Relaxed structures: amorphous SiO2/HfO2 with an oxide layer of 75% Ce and 25% Nd

Each slab has the added oxide between SiO2 below and HfO2 above. Learned potentials melted, quenched and relaxed it. DFT then relaxed only its middle, for up to 12 steps.

A slab (Ce6Hf24Nd2O111Si24), relaxed in r2SCAN:
167
Lattice="10.5 0 0 0 10.5 0 0 0 29" pbc="T T F"
O 3.78 10.468 5.034
O 1.109 0.936 5.113
O 9.047 0.356 5.324
O 6.567 9.819 5.293
O 8.426 7.992 5.451
Si 2.573 0.771 5.794
Si 8.095 9.594 5.825
Si 10.237 1.318 5.948
O 6.473 6.124 5.95
O 10.096 2.97 5.958
Si 5.128 10.182 5.958
O 3.135 2.263 6.132
O 8.878 5.301 6.197
Si 7.968 6.648 6.307
O 5.051 3.951 6.477
O 5.435 1.147 6.64
O 4.681 8.892 6.843
Si 4.541 2.48 6.928
Si 9.962 4.317 6.92
Si 5.628 5.337 7.101
O 0.673 5.413 7.2
O 2.347 10.496 7.229
O 8.275 9.634 7.438
O 10.433 0.871 7.502
O 2.32 7.533 7.618
O 4.578 6.407 7.708
O 7.896 7.128 7.876
Si 3.906 7.888 7.857
Si 0.96 6.769 8.094
O 10.276 7.886 8.081
Si 1.273 0.52 8.334
O 6.603 4.826 8.299
O 9.624 3.639 8.367
Si 8.754 8.41 8.39
O 4.354 2.448 8.535
O 1.76 2.058 8.806
O 3.785 8.323 9.418
Si 3.111 2.564 9.548
O 1.155 6.149 9.546
Si 9.225 2.612 9.577
O 7.641 2.878 9.704
O 1.629 10.191 9.687
O 9.652 1.112 9.922
Si 6.79 4.287 9.873
O 8.374 8.769 9.883
O 2.894 4.017 10.195
O 3.474 1.416 10.684
O 5.616 3.796 10.823
O 7.7 5.403 10.777
Si 2.919 7.99 10.785
O 9.914 3.279 10.926
Ce 10.248 5.412 10.956
Si 2.458 0.173 11.06
O 3.47 6.542 11.23
O 1.294 8.029 11.232
Si 7.997 9.354 11.358
Si 2.919 5.022 11.48
O 7.378 0.313 11.555
O 3.313 9.369 11.586
O 9.551 9.56 11.974
O 1.427 5.08 12.09
O 7.2 8.146 12.095
O 1.386 0.608 12.157
Nd 5.678 1.859 12.231
Ce 9.86 1.395 12.257
O 9.645 7.118 12.289
Si 0.168 8.393 12.361
O 3.815 4.402 12.646
Hf 7.592 6.313 12.671
O 9.131 4.803 13.057
O 4.031 0.704 13.212
O 5.789 6.014 13.688
O 0.106 2.382 13.842
O 0.746 8.843 13.782
Si 4.628 4.836 13.966
O 5.518 3.47 14.125
O 6.944 1.182 14.25
Si 9.725 5.416 14.459
Ce 2.985 10.157 14.507
O 8.479 6.49 14.689
O 0.612 6.233 14.756
O 7.621 9.033 14.926
O 9.357 0.346 15.149
Si 7.703 0.117 15.214
O 3.595 5.207 15.16
O 9.985 4.255 15.586
O 4.021 8.539 15.621
O 4.176 1.151 15.795
Hf 10.436 2.159 15.809
Nd 6.288 7.267 15.772
Ce 10.034 8.597 15.79
O 1.522 0.798 15.983
Ce 6.081 2.577 16.013
Hf 1.742 5.204 16.2
O 8.311 2.443 16.331
O 6.804 4.86 16.44
O 1.446 8.571 16.433
O 7.085 0.359 16.735
O 1.781 3.25 16.665
Hf 2.956 1.516 17.313
O 8.392 7.673 17.255
Hf 3.192 8.17 17.491
Ce 8.578 4.665 17.59
O 0.053 5.857 17.57
O 5.001 7.108 17.638
O 2.486 6.241 17.722
O 4.555 2.753 17.762
O 9.72 10.172 17.811
O 9.996 2.686 17.909
O 3.803 10.076 18.024
Hf 8.354 1.261 18.198
O 7.312 3.149 18.622
Si 8.127 7.748 18.853
O 1.591 1.143 18.987
O 7.508 6.218 19.125
O 1.537 8.284 19.14
O 6.808 8.595 19.25
O 6.704 0.896 19.333
Hf 0.919 6.19 19.326
Hf 0.436 9.978 19.375
Hf 5.55 2.788 19.493
Hf 5.522 6.515 19.452
Hf 5.268 9.984 19.469
Hf 0.601 2.97 19.556
O 1.862 4.465 19.59
O 9.421 8.109 19.797
O 9.79 4.649 19.851
O 4.809 4.692 19.873
O 9.59 1.147 19.968
O 4.293 1.226 20.025
O 4.31 8.127 19.954
O 0.295 2.914 21.579
O 5.548 2.914 21.585
O 0.298 6.41 21.577
O 5.547 6.416 21.585
O 0.297 9.911 21.579
O 5.55 9.911 21.583
O 3.022 2.917 21.781
O 8.268 2.915 21.773
O 3.021 6.418 21.779
O 8.27 6.418 21.772
O 3.02 9.918 21.781
O 8.272 9.915 21.773
Hf 4.136 1.167 22.072
Hf 9.385 1.167 22.061
Hf 4.136 4.668 22.07
Hf 9.385 4.666 22.059
Hf 4.134 8.169 22.071
Hf 9.386 8.166 22.06
Hf 1.549 2.916 23.165
Hf 6.802 2.914 23.167
Hf 1.548 6.414 23.165
Hf 6.803 6.416 23.166
Hf 1.547 9.915 23.166
Hf 6.804 9.912 23.167
O 0.256 1.165 23.534
O 5.51 1.165 23.541
O 0.255 4.666 23.533
O 5.509 4.668 23.542
O 0.255 8.166 23.534
O 5.508 8.171 23.541
O 2.696 1.167 23.596
O 7.951 1.165 23.588
O 2.697 4.666 23.593
O 7.949 4.666 23.585
O 2.694 8.166 23.594
O 7.951 8.164 23.59

A slab (Ce6Hf24Nd2O111Si24), relaxed in r2SCAN:
167
Lattice="10.5 0 0 0 10.5 0 0 0 30" pbc="T T F"
O 0.8 4.905 5.474
O 2.121 7.28 5.458
O 0.813 2.128 5.82
O 10.127 7.461 5.829
O 3.674 9.359 5.764
O 4.831 1.484 5.868
O 3.021 3.514 5.935
Si 0.868 6.426 6.042
O 6.137 9.443 6.099
Si 1.425 3.586 6.223
O 0.05 10.174 6.233
Si 4.831 10.38 6.342
Si 3.241 7.932 6.43
Si 4.372 2.923 6.624
O 5.405 4.219 6.608
O 4.287 6.705 6.615
Si 9.913 8.779 6.783
O 6.742 6.724 6.851
Si 0.687 0.964 6.97
O 8.355 8.876 7.013
Si 6.857 8.357 7.095
Si 5.452 5.758 7.221
O 2.126 0.716 7.712
O 1.055 6.288 7.661
O 1.073 3.748 7.798
O 2.691 8.242 7.948
O 4.603 10.493 7.934
O 10.264 1.556 8.193
O 4.023 2.496 8.167
O 0.096 8.623 8.245
Si 3.498 0.993 8.565
Si 1.317 7.613 8.551
O 6.269 8.581 8.581
O 5.309 5.519 8.828
Si 0.381 2.865 8.953
O 9.695 3.454 9.843
O 1.599 2.582 10.032
O 3.292 0.448 10.086
O 1.465 7.371 10.139
Si 6.764 8.849 10.085
Si 4.969 4.881 10.241
O 3.404 4.599 10.341
O 5.712 3.503 10.406
O 7.824 10.024 10.412
O 7.402 7.501 10.634
O 7.965 5.012 10.749
O 5.667 1.059 10.764
O 5.284 9.047 10.857
Si 2.179 3.78 11
Si 4.526 0.005 11.065
O 1.059 4.939 11.054
Si 8.84 3.709 11.204
O 7.815 2.451 11.368
O 5.526 5.912 11.405
Si 6.211 2.413 11.472
Si 7.187 6.18 11.505
Si 1.395 6.455 11.494
Si 8.506 10.335 11.904
O 9.834 0.779 11.952
O 2.501 3.094 12.412
O 2.721 6.514 12.398
O 0.112 6.854 12.421
O 9.055 8.889 12.383
O 3.915 10.358 12.54
Ce 1.417 0.86 12.637
O 9.502 4.007 12.638
O 7.251 0.13 12.92
O 5.577 2.546 12.937
Nd 4.444 7.807 12.942
O 7.575 6.354 13.034
O 1.126 9.23 13.036
Si 10.319 8.303 13.164
Ce 5.608 0.614 14.232
Ce 9.219 5.545 14.249
Nd 3.545 4.193 14.312
O 5.185 6.183 14.341
O 1.681 1.162 14.541
O 9.856 7.849 14.648
O 4.475 8.926 14.976
O 4.227 2.014 15.201
O 6.866 1.47 15.717
O 5.442 4.166 15.726
Si 5.959 5.717 15.696
O 2.72 6.055 15.657
O 10.383 4.94 15.75
O 7.559 5.725 15.927
O 2.202 3.478 16.109
Hf 3.528 7.718 16.354
O 1.729 8.49 16.38
Hf 2.516 1.581 16.474
Ce 10.252 9.065 16.695
Hf 5.708 2.517 16.804
O 5.192 6.458 16.921
O 0.925 0.466 17.095
Ce 1.397 5.207 17.326
O 4.463 1.069 17.397
O 8.511 10.071 17.694
O 10.078 6.784 17.856
O 3.257 7.147 18.342
O 6.231 3.781 18.371
Ce 8.496 5.533 18.404
O 2.335 2.03 18.477
O 10.222 4.118 18.54
O 3.175 4.444 18.625
O 6.132 9.052 18.659
O 0.122 9.175 18.801
Hf 4.71 5.733 18.901
O 3.071 9.814 18.93
O 6.649 6.338 19.021
Hf 4.97 0.087 19.136
Si 8.348 0.217 19.16
Hf 1.255 0.371 19.191
O 6.977 1.191 19.225
O 9.636 1.216 19.477
O 4.67 1.825 20.223
Hf 6.382 2.988 20.244
Hf 2.949 3.075 20.176
Hf 6.623 8 20.242
Hf 3.026 8.182 20.238
Hf 10.243 3.057 20.291
O 1.446 6.952 20.327
O 8.573 7.006 20.258
Hf 10.323 7.973 20.331
O 8.292 3.894 20.531
O 4.729 7.02 20.459
O 8.236 9.667 20.472
O 1.347 1.763 20.67
O 4.867 4.339 20.651
O 1.325 4.261 20.752
O 1.358 9.52 20.835
O 4.867 9.513 20.835
O 3.084 3.133 22.373
O 6.582 3.135 22.375
O 10.083 3.13 22.377
O 3.084 8.382 22.389
O 6.582 8.383 22.389
O 10.083 8.379 22.388
O 3.084 0.408 22.576
O 6.587 0.408 22.579
O 10.084 0.402 22.581
O 3.083 5.66 22.574
O 6.589 5.66 22.579
O 10.086 5.658 22.575
Hf 1.334 4.545 22.859
Hf 4.835 4.548 22.859
Hf 8.336 4.545 22.862
Hf 1.335 9.793 22.872
Hf 4.834 9.795 22.872
Hf 8.333 9.793 22.875
Hf 3.085 1.884 23.958
Hf 6.585 1.883 23.96
Hf 10.085 1.879 23.961
Hf 3.085 7.126 23.968
Hf 6.586 7.128 23.97
Hf 10.086 7.126 23.968
O 1.337 3.174 24.33
O 4.831 3.176 24.33
O 8.331 3.172 24.332
O 1.335 8.421 24.344
O 4.833 8.421 24.344
O 8.33 8.42 24.346
O 1.335 0.735 24.391
O 4.835 0.737 24.389
O 8.335 0.734 24.394
O 1.334 5.979 24.39
O 4.835 5.981 24.388
O 8.34 5.979 24.393

A slab (Ce6Hf24Nd2O111Si24), relaxed in r2SCAN:
167
Lattice="10.5 0 0 0 10.5 0 0 0 30" pbc="T T F"
O 8.537 1.519 5.482
O 7.627 9.33 5.519
O 7.318 6.586 5.584
O 9.685 7.836 5.714
O 0.241 3.421 5.825
O 8.149 4.062 5.757
O 1.026 5.926 5.989
Si 9.214 2.897 6.141
O 5.529 4.662 6.129
Si 8.112 7.9 6.149
Si 7.677 0.293 6.213
Si 7.079 5.138 6.319
O 2.837 4.144 6.376
O 6.146 0.677 6.646
Si 1.261 4.443 6.626
Si 0.442 7.311 6.567
O 1.574 8.473 6.833
Si 4.309 4.074 7.055
O 4.557 2.524 7.367
O 8.451 0.153 7.631
O 9.367 2.627 7.739
O 7.882 7.853 7.77
O 7.405 5.312 7.911
Si 5.653 1.527 7.966
O 10.353 6.924 8.018
O 3.285 7.091 8.131
O 0.984 4.418 8.246
Si 2.449 8.462 8.216
Si 8.473 1.536 8.499
O 4.376 4.827 8.489
O 7.002 2.208 8.569
O 3.362 9.729 8.565
Si 7.291 6.694 8.759
O 5.745 7.101 8.907
Si 4.351 6.326 9.065
O 5.073 0.854 9.285
O 1.453 8.381 9.472
Si 0.223 7.338 9.568
Si 0.741 4.429 9.835
Si 3.789 0.101 9.873
O 8.893 1.249 10.031
O 2.524 1.039 10.223
O 9.788 3.767 10.227
O 7.81 6.308 10.216
O 0.716 5.965 10.3
O 9.602 8.138 10.37
O 4.051 6.256 10.642
O 1.817 3.538 10.693
Si 9.45 2.404 11.063
O 4.344 9.942 11.248
Si 1.833 1.999 11.324
O 7.016 9.42 11.487
O 0.26 1.606 11.552
Ce 7.65 4.976 11.84
Ce 9.151 9.484 11.938
O 8.379 2.87 12.149
Si 3.853 6.91 12.128
O 2.525 7.81 12.052
Si 5.577 9.377 12.165
O 5.159 7.843 12.51
O 9.293 5.892 12.566
O 2.533 1.941 12.737
O 0.578 9.427 12.812
O 3.702 5.72 13.184
Si 1.701 8.369 13.349
O 8.364 0.231 13.643
O 0.443 3.783 13.639
O 5.678 10.366 13.562
O 4.505 3.07 13.715
Ce 2.485 4.035 13.846
O 6.75 4.647 13.773
Si 9.795 6.655 13.943
O 0.895 7.01 13.881
O 8.976 8.075 13.9
O 2.733 9.114 14.307
Si 6.974 0.566 14.364
O 6.781 2.187 14.541
Si 5.791 3.566 14.508
Nd 3.445 0.707 14.654
Ce 9.315 3.51 14.996
O 9.411 5.657 15.127
O 2.339 2.612 15.515
Ce 9.225 9.449 15.765
O 7.221 0.204 15.933
O 10.117 1.155 16.037
O 5.479 3.74 16.075
O 0.731 8.657 16.216
O 4.812 0.957 16.484
O 8.025 3.427 16.689
O 0.091 3.812 16.822
Hf 6.385 2.119 16.941
O 2.1 0.234 17.046
Hf 1.101 2.107 17
O 8.763 7.964 17.025
Si 1.378 9.337 17.473
O 2.503 8.681 18.457
Nd 3.953 0.412 18.604
O 7.678 1.768 18.628
O 2.503 2.55 18.609
Ce 9.13 4.032 18.585
O 0.177 9.547 18.641
O 5.262 2.507 18.695
O 7.824 5.804 18.681
O 10.453 1.99 18.856
O 2.643 5.683 18.893
O 10.398 5.897 18.86
O 5.176 8.934 18.889
O 5.129 5.687 18.953
Hf 8.978 7.418 18.975
O 8.032 9.331 19.022
Hf 3.827 4.04 19.271
Hf 3.924 7.333 19.309
Hf 9.06 0.469 19.405
O 2.331 0.42 20.322
Hf 1.306 2.239 20.419
Hf 6.485 2.177 20.412
O 7.644 3.879 20.374
Hf 1.208 5.714 20.386
Hf 6.585 5.658 20.366
Hf 6.506 9.209 20.416
Hf 1.301 9.177 20.484
O 7.624 7.426 20.57
O 5.181 0.495 20.74
O 2.466 3.943 20.749
O 2.456 7.495 20.727
O 10.456 3.957 20.753
O 10.368 7.61 20.754
O 10.395 0.409 20.934
O 7.704 0.537 20.863
O 5.128 3.912 20.873
O 5.14 7.423 20.918
O 1.036 2.208 22.535
O 6.284 2.213 22.515
O 1.034 5.713 22.538
O 6.282 5.717 22.517
O 1.036 9.215 22.537
O 6.281 9.224 22.513
O 3.754 2.216 22.718
O 9.009 2.21 22.723
O 3.752 5.717 22.715
O 9.009 5.714 22.725
O 3.752 9.216 22.716
O 9.008 9.213 22.721
Hf 4.871 0.467 22.997
Hf 10.126 0.462 23.017
Hf 4.87 3.967 22.998
Hf 10.123 3.962 23.02
Hf 4.869 7.468 22.996
Hf 10.125 7.465 23.02
Hf 2.291 2.213 24.117
Hf 7.532 2.211 24.103
Hf 2.291 5.714 24.117
Hf 7.532 5.715 24.104
Hf 2.291 9.214 24.118
Hf 7.532 9.215 24.102
O 0.995 0.466 24.494
O 3.44 0.463 24.535
O 6.239 0.471 24.474
O 8.681 0.461 24.536
O 0.994 3.964 24.494
O 3.438 3.966 24.532
O 6.238 3.968 24.471
O 8.678 3.961 24.535
O 0.995 7.466 24.494
O 3.439 7.464 24.534
O 6.239 7.473 24.467
O 8.679 7.465 24.537

A slab (Ce6Hf24Nd2O111Si24), relaxed in r2SCAN:
167
Lattice="10.5 0 0 0 10.5 0 0 0 29" pbc="T T F"
O 0.289 7.352 5.016
O 8.168 8.371 5.014
O 5.524 9.154 5.146
O 7.539 0.433 5.174
O 8.546 5.795 5.223
O 2.95 8.216 5.221
O 7.878 3.098 5.55
Si 9.219 7.242 5.548
Si 7.068 9.426 5.616
O 3.415 0.221 5.876
O 9.895 1.526 5.943
O 10.325 4.081 5.921
Si 1.636 7.568 5.942
Si 4.06 9.236 5.875
Si 8.732 4.411 6.042
Si 8.265 1.59 6.051
O 1.94 2.366 6.069
Si 0.412 2.685 6.486
O 2.099 6.208 6.715
Si 2.875 1.327 6.92
O 1.203 8.597 7.132
O 9.375 7.399 7.166
O 7.112 9.356 7.248
O 4.313 8.902 7.426
O 7.849 1.303 7.63
O 4.19 2.051 7.566
O 8.316 4.594 7.586
O 6.375 6.772 7.82
Si 10.303 8.498 7.929
O 9.588 9.929 7.88
O 1.874 0.763 8.11
O 0.317 2.795 8.114
O 5.764 4.244 8.115
O 3.12 4.274 8.14
Si 2.657 5.803 8.189
Si 8.041 10.284 8.215
Si 6.975 5.287 8.279
Si 5.105 7.731 8.33
Si 4.426 3.384 8.468
O 3.954 6.67 8.645
Si 1.024 1.861 9.159
O 1.625 5.711 9.482
O 0.314 8.306 9.485
O 5.472 8.444 9.743
O 7.855 9.758 9.736
O 7.467 5.379 9.794
O 10.363 1.053 9.972
O 4.391 2.933 9.98
O 2.981 8.71 10.025
O 1.493 3.03 10.216
O 4.886 0.391 10.44
Si 1.482 8.547 10.597
Si 4.416 9.315 10.63
Si 1.139 4.618 10.658
O 9.999 4.973 10.767
Si 8.55 5.679 10.939
O 8.615 7.322 11.022
Si 4.709 1.88 11.139
Si 8.154 8.905 11.119
O 1.438 10.074 11.282
Si 0.027 0.406 11.424
O 5.07 5.126 11.745
O 6.045 2.596 11.838
O 9.393 9.803 11.79
O 1.152 7.578 11.866
O 3.452 1.726 12.127
O 1.783 4.725 12.134
O 6.939 9.002 12.116
O 7.772 4.874 12.2
O 4.193 9.14 12.227
Si 6.226 4.165 12.318
O 0.273 1.316 12.711
Hf 2.762 0.172 13.162
Ce 3.844 5.702 13.449
Si 0.8 7.769 13.481
O 1.371 9.266 13.846
Hf 5.905 9.265 13.81
O 6.037 4.307 13.937
O 9.783 7.806 14.041
Ce 1.196 3.142 14.14
O 4.399 0.007 14.237
O 5.338 7.382 14.178
O 7.546 0.206 14.27
O 1.776 6.718 14.271
O 3.158 3.925 14.395
Ce 9.778 10.359 14.503
O 2.164 1.203 14.738
O 9.876 4.371 14.76
Ce 7.909 5.065 14.847
O 9.877 1.752 15.342
O 3.922 5.969 15.739
O 7.442 6.961 15.897
O 5.962 9.371 15.899
O 5.015 2.005 16.135
O 7.829 3.4 16.148
Ce 7.245 1.083 16.311
Hf 2.206 7.096 16.279
Ce 3.99 0.196 16.441
O 1.287 3.517 16.384
O 8.795 9.701 16.351
Hf 5.445 7.332 16.458
O 3.564 8.455 16.508
O 0.551 8.064 16.578
Hf 9.826 3.38 16.844
Nd 3.668 3.861 16.791
Hf 9.134 7.785 16.753
O 9.42 5.568 17.225
O 5.646 5.361 17.521
O 8.98 1.638 17.775
O 2.552 0.985 17.867
O 2.336 5.983 17.921
O 5.974 0.57 18.048
O 5.696 7.929 18.351
O 8.863 7.729 18.709
O 4.591 3.274 19.017
O 9.834 3.747 19.002
Hf 9.318 5.735 19.244
O 2.252 8.78 19.284
Hf 5.747 4.888 19.377
Hf 2.182 0.216 19.583
Hf 5.707 1.718 19.648
O 7.153 3.2 19.619
Hf 9.053 2.002 19.703
Hf 2.366 6.874 19.687
Nd 6.987 8.529 19.897
O 0.335 0.855 20.143
O 7.462 5.926 20.129
O 7.522 0.599 20.231
O 4.1 5.931 20.199
O 0.553 6.104 20.165
O 4.046 0.614 20.26
O 2.253 2.045 21.862
O 5.75 2.042 21.86
O 9.253 2.039 21.86
O 2.246 7.293 21.856
O 5.752 7.29 21.858
O 9.255 7.29 21.858
O 9.252 4.762 22.047
O 9.252 10.014 22.049
O 2.251 4.766 22.051
O 5.753 4.765 22.052
O 2.253 10.018 22.053
O 5.752 10.015 22.05
Hf 0.503 0.635 22.343
Hf 4.003 0.635 22.344
Hf 7.503 0.632 22.343
Hf 0.501 5.884 22.34
Hf 4.002 5.882 22.34
Hf 7.504 5.881 22.34
Hf 2.252 3.299 23.445
Hf 5.752 3.297 23.443
Hf 9.252 3.298 23.442
Hf 2.251 8.547 23.441
Hf 5.752 8.547 23.44
Hf 9.252 8.546 23.441
O 0.502 2.007 23.816
O 4.003 2.008 23.817
O 7.502 2.006 23.812
O 0.502 7.256 23.814
O 3.998 7.257 23.807
O 7.504 7.256 23.81
O 0.5 4.449 23.869
O 4.001 4.449 23.869
O 7.504 4.448 23.87
O 0.501 9.698 23.87
O 4.003 9.697 23.87
O 7.501 9.697 23.869

A slab (Ce6Hf24Nd2O111Si24), relaxed in r2SCAN:
167
Lattice="10.5 0 0 0 10.5 0 0 0 30" pbc="T T F"
O 8.62 4.161 5.426
O 5.714 4.137 5.618
O 0.747 5.16 5.584
O 2.702 7.331 5.711
O 5.277 7.773 5.898
O 3.892 2.138 6.046
O 7.341 6.293 6.035
Si 7.195 4.681 6.096
Si 10.064 4.243 6.246
O 3.81 9.864 6.223
O 3.202 4.806 6.334
Si 2.022 5.938 6.301
Si 4.367 3.67 6.469
Si 3.845 8.242 6.466
O 0.061 2.708 6.595
O 7.486 8.92 6.684
Si 6.628 7.547 6.752
O 9.301 0.423 6.864
Si 3.911 0.792 7.004
Si 8.727 9.537 7.515
O 7.202 4.192 7.634
O 9.757 8.275 7.597
Si 9.943 1.676 7.719
O 9.688 4.899 7.697
O 1.394 6.51 7.683
O 2.667 0.768 8.015
O 5.21 1.019 8
O 4.679 3.568 8.058
O 3.847 7.892 8.07
O 6.277 7.185 8.319
Si 0.535 7.675 8.404
Si 8.517 4.153 8.554
O 1.433 8.998 8.648
O 8.979 2.593 8.671
O 0.371 0.977 8.85
Si 5.148 2.332 8.987
O 8.257 10.079 8.966
Si 1.675 0.043 9.052
Si 4.896 7.31 9.176
O 0.063 7.03 9.825
O 6.426 2.855 9.877
O 4.371 6.022 9.935
O 4.891 8.662 10.037
O 4.073 2.02 10.119
O 8.274 4.64 10.055
O 1.673 2.982 10.324
Si 8.171 10.374 10.585
O 2.133 10.498 10.609
O 6.571 0.046 10.936
Si 7.053 3.909 10.97
O 8.989 1.151 11.057
Si 3.053 2.792 11.101
Ce 10.201 3.064 11.08
Si 5.548 9.335 11.308
Si 10.482 6.627 11.424
O 6.059 5.015 11.549
Si 4.504 5.495 11.482
O 3.602 4.18 11.665
O 8.66 9.27 11.704
O 0.237 5.049 11.764
O 8.896 6.772 11.871
O 6.411 8.105 11.91
Si 2.835 0.17 12.078
O 7.882 3.266 12.161
O 4.328 9.968 12.157
O 1.017 7.51 12.28
O 2.944 1.767 12.359
Si 7.956 7.955 12.398
O 4.072 6.592 12.535
O 10.377 2.457 13.044
O 2.101 10.027 13.341
Ce 8.405 1.566 13.598
Ce 2.647 7.728 13.732
O 7.747 7.754 13.989
O 5.103 8.492 14.676
O 9.379 10.335 14.685
Nd 0.345 4.131 14.759
O 6.748 1.44 14.898
O 1.615 6.162 14.88
Si 6.542 7.89 15.123
O 1.675 2.487 15.324
O 8.966 2.793 15.309
Ce 1.32 0.517 15.519
O 1.937 8.655 15.588
Nd 5.115 0.066 15.83
O 7.172 9.227 15.934
O 6.448 6.665 16.113
Si 8.715 9.774 16.058
O 6.349 3.875 16.643
Hf 7.556 2.37 16.734
Ce 0.793 7.18 16.67
O 9.679 8.675 16.733
O 3.164 0.307 16.847
O 10.207 5.246 16.77
O 8.695 0.485 17.133
O 0.788 0.404 17.526
O 6.183 1.043 17.587
Ce 6.146 5.491 17.947
O 8.399 3.291 18.439
O 4.095 6.584 18.418
O 8.223 6.048 18.633
O 1.123 8.702 18.642
O 4.469 3.953 18.743
O 1.159 6.195 18.674
Hf 2.536 10.306 18.742
O 1.226 3.7 18.773
Hf 9.889 4.878 18.813
O 7.999 8.832 18.795
O 4.625 9.407 18.765
Hf 9.84 10.033 18.788
Hf 2.855 5.121 19.178
Hf 6.542 10.244 19.164
O 8.447 0.708 19.725
O 3.114 1.469 19.719
O 0.724 0.607 19.904
O 6.184 6.628 20.045
Hf 8.085 7.417 20.221
Hf 4.504 7.807 20.153
O 6.121 1.334 20.317
Hf 1.25 2.433 20.297
Hf 7.96 2.525 20.308
Hf 4.665 2.692 20.278
Hf 1.055 7.565 20.34
O 9.893 6.278 20.434
O 9.839 3.475 20.64
O 2.854 6.476 20.648
O 2.767 9.063 20.648
O 6.403 3.806 20.736
O 9.854 8.862 20.657
O 2.862 3.777 20.808
O 6.287 9.018 20.796
O 1.084 2.579 22.397
O 4.583 2.585 22.394
O 8.091 2.579 22.397
O 1.088 7.828 22.405
O 4.587 7.833 22.402
O 8.096 7.828 22.405
O 1.086 5.107 22.598
O 4.587 5.111 22.59
O 8.088 5.108 22.594
O 1.083 10.356 22.6
O 4.585 10.358 22.594
O 8.088 10.355 22.599
Hf 2.837 3.997 22.878
Hf 6.336 3.998 22.878
Hf 9.837 3.994 22.882
Hf 2.834 9.245 22.887
Hf 6.335 9.246 22.886
Hf 9.837 9.243 22.891
Hf 1.084 1.334 23.985
Hf 4.584 1.334 23.979
Hf 8.085 1.332 23.983
Hf 1.087 6.58 23.989
Hf 4.589 6.581 23.984
Hf 8.09 6.579 23.988
O 6.333 2.628 24.349
O 2.835 0.188 24.409
O 6.333 0.188 24.407
O 9.834 0.186 24.413
O 2.834 2.629 24.353
O 9.835 2.628 24.358
O 2.84 5.434 24.406
O 6.337 5.435 24.405
O 9.836 5.433 24.41
O 2.836 7.877 24.361
O 6.338 7.877 24.358
O 9.84 7.875 24.367
